Crystal record: Zr2BTe (P63/mmc)

The starting structure is a guess, made by putting other elements into another crystal's structure, and relaxing or resizing it with learned potentials.

We optimised the atoms and lattice with plane-wave r2SCAN in our DFT code, keeping the symmetry. For comparison we relaxed it with the hybrid HSE06 (our DFT code) and PBEsol (our DFT code).

Computing times, on virtual CPUs of a shared Intel Xeon server
Method | k-points | One run
r2SCAN (our DFT code) | 11×11×3 | 66 s on 1 CPU
PBEsol (our DFT code) | 11×11×3 | 73 s on 1 CPU
TM (VASP) | 11×11×3 | not given
r2SCAN+SOC (our DFT code) | 11×11×3 | 3.5 min on 1 CPU
HSE06 (our DFT code) | 9×9×3 | 2 min on 4 CPUs
One run is the wall time to compute the 8-atom cell from scratch, at fixed geometry with those k-points, plus any analysis of its bands, orbitals and charges, which differs between methods.

The resistivity is only the part that phonons cause in a perfect, ordered crystal, by the Boltzmann equation with harmonic phonons and no thermal expansion. In tests, half of 74 compounds measured 1.1 to 2 times r2SCAN's value, or 1.2 to 2.1 times PBEsol's, in part from their defects. A quarter measured more, carbides often several times as much, and a few about a third less than was computed. The mean over directions is the inverse of the mean conductivity, and is near a polycrystal's value. HSE06 tends to make a metal's bands too wide and its moments too large, so a GGA is often nearer to measurement. The density of states is a broadened average over interpolated bands, and can be 20% or more from the value at the Fermi level itself.

The crystal is hexagonal (P63/mmc). Its primitive cell in POSCAR format:
Zr2BTe
1.0
3.6614 0 0
-1.8307 3.1709 0
0 0 13.3773
B Zr Te
2 4 2
Direct
0 0 0
0 0 0.5
0.3333 0.6667 0.5936
0.6667 0.3333 0.4064
0.6667 0.3333 0.0936
0.3333 0.6667 0.9064
0.3333 0.6667 0.25
0.6667 0.3333 0.75

Property | r2SCAN | HSE06 | PBEsol
Formation energy (eV/atom) | −0.952 | −0.980 | −0.884
Volume per atom (Å³) | 19.41 | 19.07 | 18.70
Resistivity from phonons at 300 K (mean over directions), in μΩ cm | 36.8 | n/a | 35.1
Bulk modulus (GPa) | n/a | n/a | 128
Density of states at E_F (states/eV per atom) | 0.48 | 0.40 | 0.52
Shear modulus (GPa) | n/a | n/a | 84

It has no band gap in r2SCAN, and the states at the Fermi level are mainly Zr d. It has none in HSE06 either.

At 0 K, r2SCAN finds no imaginary vibration in a supercell of 256 atoms.